Relaxed structures: amorphous As26Se55.5S18.5

A learned potential made each cell by melting and quenching, and set its density. DFT then relaxed only the atoms.

A cell of the glass (As20S15Se44), relaxed in r2SCAN-D3:
79
Lattice="13.3319 0 0 0 13.3319 0 0 0 13.3319" pbc="T T T"
Se 4.422 0.358 0.016
Se 8.716 8.412 0.026
As 11.311 10.122 0.206
Se 10.367 0.608 0.52
S 12.289 1.694 0.996
As 6.607 9.097 1.066
As 11.421 6.493 1.345
Se 0.444 5.889 1.606
Se 10.382 11.912 1.631
S 3.718 10.407 2.078
Se 11.61 8.785 2.212
Se 7.863 5.59 2.293
Se 6.436 2.369 2.39
As 13.049 0.529 2.78
S 1.572 1.86 2.991
Se 3.486 4.829 2.963
As 2.21 8.998 3.095
Se 7.146 0.373 3.287
Se 4.852 6.7 3.328
Se 10.954 5.391 3.44
S 7.734 3.838 3.483
As 3.34 12.037 3.594
Se 8.098 10.368 3.753
As 0 5.41 3.897
As 8.931 8.265 4.506
Se 1.467 10.802 4.521
Se 3.83 3.346 4.747
Se 12.098 1.482 4.801
S 0.048 7.576 4.796
Se 3.703 8.113 4.813
As 1.07 2.448 5.112
As 5.64 0.309 5.237
S 4.922 11.532 5.172
As 9.495 11.481 5.487
Se 6.031 4.779 5.808
Se 10.597 9.401 5.871
Se 2.235 0.57 6.182
S 7.405 7.853 6.206
S 7.956 5.919 6.513
Se 1.024 7.404 6.743
S 9.553 2.84 6.998
Se 7.213 0.048 7.056
Se 11.14 4.394 7.084
S 7.977 11.323 7.152
Se 6.112 3.023 7.403
Se 12.072 11.773 7.575
As 12.374 0.889 8.039
Se 12.379 7.638 8.154
Se 4.045 7.198 8.335
Se 1.454 0.804 8.358
Se 12.634 3.661 8.648
As 8.15 3.533 8.674
Se 5.321 10.245 9.008
Se 3.127 3.715 9.436
S 7.949 1.602 9.817
Se 4.685 5.437 9.818
Se 9.498 9.361 9.811
S 13.117 6.572 9.96
Se 1.699 10 10
As 12.022 11.666 9.998
As 3.802 8.777 10.138
Se 7.742 6.593 10.214
Se 5.143 12.293 10.163
S 12.152 0.598 10.284
Se 9.686 11.609 10.529
S 1.576 3.788 11.035
As 7.607 8.781 11.196
Se 12.449 7.848 11.635
As 7.803 2.216 12.01
Se 5.944 3.737 12.098
Se 9.415 3.981 12.17
As 1.195 9.107 12.166
As 7.541 5.567 12.438
As 4.611 11.496 12.384
S 2.254 3.104 12.824
Se 5.169 7.957 12.948
Se 2.115 0.894 12.997
Se 0.233 11.051 13.216
Se 6.799 11.325 13.325

A cell of the glass (As22S15Se46), relaxed in r2SCAN-D3:
83
Lattice="13.5479 0 0 0 13.5479 0 0 0 13.5479" pbc="T T T"
As 7.391 2.598 0.19
Se 0.07 4.004 0.276
Se 12.862 10.254 0.357
Se 10.206 6.762 0.451
As 2.473 3.561 0.745
As 0.457 6.277 0.936
Se 2.801 12.948 0.915
Se 6.945 4.888 0.97
As 8.301 8.147 0.971
Se 2.852 5.873 1.28
As 9.309 4.775 1.511
Se 9.458 10.16 1.645
Se 4.294 0.901 1.936
As 6.379 13.219 1.956
S 7.696 1.499 2.196
Se 2.053 9.748 2.224
Se 13.047 12.741 2.522
Se 5.859 9.496 2.599
As 1.796 12.088 2.94
Se 5.148 7.441 3.398
Se 12.394 8.435 3.429
Se 4.903 4.192 3.492
As 1.227 8.414 4.024
Se 4.85 11.165 4.005
Se 1.783 2.215 4.1
S 8.582 7.633 4.08
S 11.813 2.716 4.176
As 0.126 4.01 4.177
S 6.494 12.601 4.183
S 11.752 6.623 4.546
Se 12.68 12.998 4.84
Se 6.776 4.558 4.867
Se 3.303 3.579 5.208
As 6.737 6.993 5.206
Se 11.109 11.294 5.367
Se 9.05 0.923 5.547
S 1.355 10.028 5.614
As 10.087 7.516 5.806
As 11.668 2.908 6.446
S 0.023 4.14 6.451
Se 9.264 5.379 6.636
Se 7.874 10.881 6.644
As 9.655 12.521 6.853
As 0.06 8.859 7.037
Se 3.571 7.497 7.144
Se 1.346 6.806 7.236
Se 6.022 2.218 7.42
Se 8.363 2.14 7.452
Se 12.471 0.893 7.66
As 4.625 5.561 8.177
As 2.306 11.659 8.459
Se 8.225 6.318 8.579
S 5.335 0.567 8.702
As 0.892 1.694 8.835
S 3.169 4.266 8.845
As 10.289 9.916 8.892
Se 7.912 10.295 8.936
Se 0.569 10.096 9.024
Se 4.392 10.573 9.003
Se 11.673 6.681 9.302
Se 0.141 3.828 9.692
S 11.522 3.234 9.952
Se 11.144 11.814 10.213
Se 8.518 4.8 10.284
Se 5.468 7.353 10.275
As 3.5 8.762 10.346
Se 9.52 13.455 10.313
Se 0.352 0.296 10.736
Se 10.914 8.471 10.675
Se 2.312 12.544 10.698
As 5.659 1.457 10.777
As 10.887 5.127 10.977
S 3.51 1.837 11.418
Se 6.098 12.846 11.81
Se 0.281 7.04 12.219
Se 3.677 3.915 12.252
S 0.474 9.26 12.365
Se 8.329 13.324 12.362
S 7.591 8.867 12.491
S 4.083 9.419 12.459
As 5.618 7.779 12.703
Se 10.587 10.807 13.252
S 9.568 3.178 13.402

A cell of the glass (As20S14Se43), relaxed in r2SCAN-D3:
77
Lattice="13.2174 0 0 0 13.2174 0 0 0 13.2174" pbc="T T T"
Se 10.605 7.199 0.605
Se 2.789 0.748 0.816
Se 4.21 12.047 0.762
S 0.747 13.156 1.029
Se 7.655 12.017 1.102
As 3.761 7.291 1.351
Se 1.808 8.719 1.362
As 6.913 8.69 1.375
Se 7.078 6.32 1.893
Se 11.047 10.667 2.133
As 5.816 13.154 2.173
As 10.274 8.429 2.643
Se 9.793 3.862 2.669
S 10.286 0.484 2.997
S 2.14 9.994 3.137
As 9.114 11.773 3.086
Se 5.519 9.23 3.292
Se 4.861 4.124 3.553
As 8.738 2.009 3.723
S 12.074 7.556 3.759
As 7.956 6.388 4.076
S 12.869 2.748 4.214
Se 3.039 5.406 4.237
Se 5.893 12.113 4.398
Se 1.179 13.081 4.632
As 11.157 4.156 4.763
S 1.814 8.873 4.827
Se 7.065 8.583 4.933
As 12.809 9.293 5.009
Se 6.539 4.655 5.066
S 5.797 0.913 5.399
As 12.523 1.052 5.64
As 2.279 3.732 5.818
Se 9.664 2.652 5.897
As 2.856 12.087 6.035
Se 10.724 11.19 6.242
Se 8.618 12.199 6.539
S 0.969 5.355 6.666
Se 4.3 0.532 7.011
S 12.788 8.553 7.171
Se 9.226 7.817 7.311
Se 4.537 9.411 7.326
Se 4.072 3.739 7.484
Se 12.472 4.139 7.499
Se 0.191 2.036 7.772
Se 4.346 6.041 7.904
As 10.897 9.474 7.983
Se 1.738 12.005 8.185
Se 8.753 0.455 8.357
As 6.636 9.991 8.525
Se 7.56 5.041 9.123
As 3.397 10.557 9.146
S 3.028 6.419 9.629
As 8.802 7.056 9.569
Se 5.392 11.481 10.004
Se 9.062 3.472 10.056
Se 6.826 8.309 10.207
Se 8.463 12.305 10.236
Se 5.302 2.195 10.406
As 10.795 11.842 10.667
Se 12.695 7.549 10.783
S 11.782 5.542 10.886
S 0.341 10.552 11.03
Se 0.264 4.11 11.071
Se 2.394 10.071 11.318
Se 3.464 3.226 11.394
As 4.225 5.532 11.35
Se 10.008 9.851 11.768
As 0.075 0.736 12.211
Se 6.545 1.509 12.31
Se 9.218 3.932 12.32
Se 10.967 0.238 12.447
As 12.029 8.888 12.711
Se 2.482 6.09 12.902
Se 0.047 2.977 13.135
S 7.194 3.384 13.178
S 5.156 8.477 13.2

A cell of the glass (As20S15Se43), relaxed in r2SCAN-D3:
78
Lattice="13.271 0 0 0 13.271 0 0 0 13.271" pbc="T T T"
Se 5.688 4.849 0.214
As 1.193 4.866 0.189
As 8.628 6.258 0.201
S 12.303 4.121 0.357
Se 0.775 7.296 0.426
Se 4.391 2.912 0.693
Se 1.345 11.351 0.79
As 7.548 1.475 1.023
Se 6.462 12.624 1.111
Se 4.824 6.763 1.199
Se 1.432 0.334 1.261
Se 9.938 0.977 1.362
Se 3.291 10.397 1.655
Se 8.304 9.209 2.205
S 9.801 10.828 2.236
S 9.22 5.659 2.401
As 13.208 6.509 2.533
Se 1.517 4.613 2.58
As 10.118 7.668 2.783
As 13.096 0.389 3.226
Se 6.069 6.702 3.24
As 9.761 0.913 3.717
Se 1.085 8.202 3.768
Se 3.093 11.086 3.946
S 13.188 11.639 3.912
Se 7.318 1.046 4.034
Se 6.662 3.406 4.074
Se 9.378 11.769 4.205
Se 5.411 11.011 4.306
Se 4.458 3.397 4.754
S 4.656 7.472 4.776
Se 1.277 1.484 4.931
Se 11.919 4.114 4.868
Se 10.075 7.762 5.256
Se 5.709 9.119 5.728
As 0.35 7.46 5.915
S 1.743 5.603 6.206
Se 8.704 6.184 6.212
As 1.251 12.745 6.244
As 10.384 4.456 6.645
As 0.311 3.982 6.722
As 11.462 10.895 6.753
Se 1.688 9.133 6.979
Se 5.797 12.817 7.015
Se 4.193 3.201 7.13
Se 9.562 2.357 7.332
As 7.091 2.624 7.293
S 12.462 12.832 7.33
As 5.01 5.367 7.919
S 9.604 11.708 7.878
S 2.406 0.496 8
Se 11.946 5.265 8.21
S 8.359 10.136 8.197
Se 3.893 12.154 8.203
S 6.97 0.736 8.547
S 11.733 9.286 8.506
Se 7.068 4.471 8.847
As 0.565 8.846 9.131
Se 5.353 8.794 9.423
Se 12.009 2.362 10.035
Se 3.935 5.507 10.078
S 3.606 7.727 10.132
Se 0.892 3.606 10.229
As 9.015 9.007 10.18
Se 1.293 10.906 10.174
As 12.277 11.799 10.21
Se 6.845 8.943 11.297
Se 12.208 0.608 11.517
As 3.966 2.362 11.62
Se 3.931 0.006 11.741
Se 7.475 1.446 11.826
S 1.683 2.25 11.799
Se 9.388 10.78 11.752
As 11.364 5.238 11.915
As 6.277 12.645 11.961
Se 9.171 4.266 12.227
Se 11.685 10.573 12.192
S 10.583 7.212 12.878

A cell of the glass (As22S15Se46), relaxed in r2SCAN-D3:
83
Lattice="13.5479 0 0 0 13.5479 0 0 0 13.5479" pbc="T T T"
S 8.721 11.198 0.178
As 3.999 0.45 0.62
Se 10.294 5.724 0.589
As 12.999 0.764 0.7
As 7.963 3.099 0.934
Se 11.089 2.203 1.128
Se 1.511 6.732 1.179
As 6.474 8.459 1.209
Se 5.63 3.55 1.34
Se 0.641 10.289 1.508
S 12.337 9.14 1.867
As 7.416 10.704 1.947
S 5.365 1.5 2.132
As 3.748 6.667 2.101
Se 4.385 8.977 2.245
Se 3.358 12.544 2.389
S 13.512 4.3 2.918
As 8.915 3.865 3.127
Se 9.217 9.89 3.345
Se 1.874 0.617 3.363
Se 7.203 5.482 3.614
Se 13.02 7.984 3.68
As 2.944 2.772 3.764
As 12.05 5.748 3.917
Se 12.012 13.116 4.041
S 2.934 6.237 4.188
Se 8.121 1.941 4.368
Se 0.646 2.953 4.555
S 2.41 10.689 4.889
Se 12.58 11.054 4.945
Se 7.919 8.911 5.054
Se 8.509 6.682 5.216
Se 4.73 6.313 5.488
Se 4.395 10.468 5.829
Se 4.039 2.746 5.913
S 11.323 2.495 5.971
Se 13.287 5.778 6.006
As 5.028 12.798 5.953
Se 11.204 0.328 6.163
As 9.151 3.177 6.189
As 0.906 11.421 6.456
Se 7.246 12.459 6.771
As 2.347 1.453 7.011
As 3.621 7.668 7.205
Se 0.651 9.163 7.281
S 11.877 6.751 7.372
Se 3.738 13.266 7.935
Se 6.316 4.425 7.951
S 8.979 1.947 8.052
Se 10.73 5.16 8.385
Se 10.472 9.955 8.354
As 6.748 2.13 8.59
Se 2.599 6.021 8.643
Se 5.464 7.939 8.766
Se 13.167 2.232 8.997
As 7.211 11.344 8.957
Se 1.947 2.38 9.201
S 9.456 11.622 9.265
Se 0.437 9.309 9.576
As 12.465 4.374 9.897
Se 10.651 8.303 10.137
Se 2.496 10.423 10.073
As 7.069 5.046 10.166
As 3.88 7.108 10.434
S 6.963 13.108 10.389
Se 7.179 2.723 10.887
Se 13.263 12.471 10.871
Se 4.893 12.81 11.11
Se 10.749 3.44 11.288
Se 5.025 5.226 11.395
Se 7.85 8.45 11.399
S 11.194 9.46 11.899
As 1.712 11.633 11.975
Se 0.657 1.92 12.49
Se 5.874 9.159 12.516
Se 11.815 12.927 12.63
Se 1.897 5.486 12.794
S 1.378 9.663 13.043
As 9.351 9.09 13.218
As 11.877 4.027 13.316
S 5.21 12.311 13.251
Se 2.39 3.24 13.372
S 8.314 5.091 13.421

A cell of the glass (As20S15Se44), relaxed in r2SCAN-D3:
79
Lattice="13.3319 0 0 0 13.3319 0 0 0 13.3319" pbc="T T T"
Se 6.044 4.212 0.168
Se 11.725 7.013 0.235
S 0.479 1.261 0.497
Se 5.323 8.275 0.638
As 0.231 3.48 0.717
Se 5.665 0.64 0.754
As 9.398 7.467 0.781
Se 8.678 12.105 0.865
As 10.73 10.834 1.013
Se 7.826 3.288 1.414
Se 2.475 3.726 1.571
Se 0.52 9.466 1.891
S 4.171 9.682 1.851
S 9.801 9.14 2.226
Se 2.505 8.554 2.779
Se 12.552 3.689 2.916
Se 11.528 12.169 2.872
As 0.454 11.419 3.365
As 7.505 4.49 3.463
As 1.467 3.94 3.759
Se 5.101 4.298 3.812
Se 12.092 7.517 4.025
Se 6.75 12.247 4.155
As 5.13 0.671 4.496
S 1.877 1.806 4.495
Se 8.427 2.579 4.599
Se 5.806 7.509 4.889
As 4.979 10.748 4.879
S 10.337 6.634 5.118
S 3.557 12.504 5.103
Se 0.67 7.082 5.264
Se 8.433 9.447 5.375
S 13.257 10.595 5.448
S 11.926 1.408 5.547
As 11.173 4.699 5.93
As 5.435 5.377 5.94
As 1.709 9.302 5.851
Se 0.616 2.092 6.26
As 9.362 12.78 6.345
S 3.212 5.493 6.387
Se 9.026 3.806 6.543
Se 5.941 1.483 6.753
As 6.749 8.609 6.851
As 10.03 10.441 6.924
S 5.323 10.347 7.077
Se 11.289 0.408 7.458
S 11.025 7.631 7.886
Se 7.797 12.711 8.161
Se 4.433 0.569 8.27
Se 11.046 5.413 8.286
Se 1.862 9.211 8.263
As 2.993 2.501 8.5
As 3.463 5.993 8.595
Se 1.198 5.373 9.015
Se 8.844 10.66 8.989
As 13.156 10.154 9.065
Se 4.665 3.996 9.283
Se 0.511 0.657 9.845
Se 11.828 8.286 9.876
Se 6.401 6.62 10.242
Se 5.385 8.729 10.272
S 2.246 1.85 10.532
As 8.749 7.118 10.615
Se 2.751 11.418 10.565
Se 12.016 1.736 10.771
S 6.72 1.799 10.806
Se 1.079 6.54 11.097
Se 0.735 10.402 11.303
Se 8.674 1.622 11.766
S 9.025 5.281 11.936
Se 8.922 12.617 11.903
Se 11.224 5.274 11.964
As 3.829 8.532 12.104
Se 3.122 6.224 12.22
Se 8.609 8.854 12.312
As 5.138 2.295 12.381
Se 2.977 12.375 12.728
Se 11.876 0.711 12.921
S 5.198 12.178 12.937
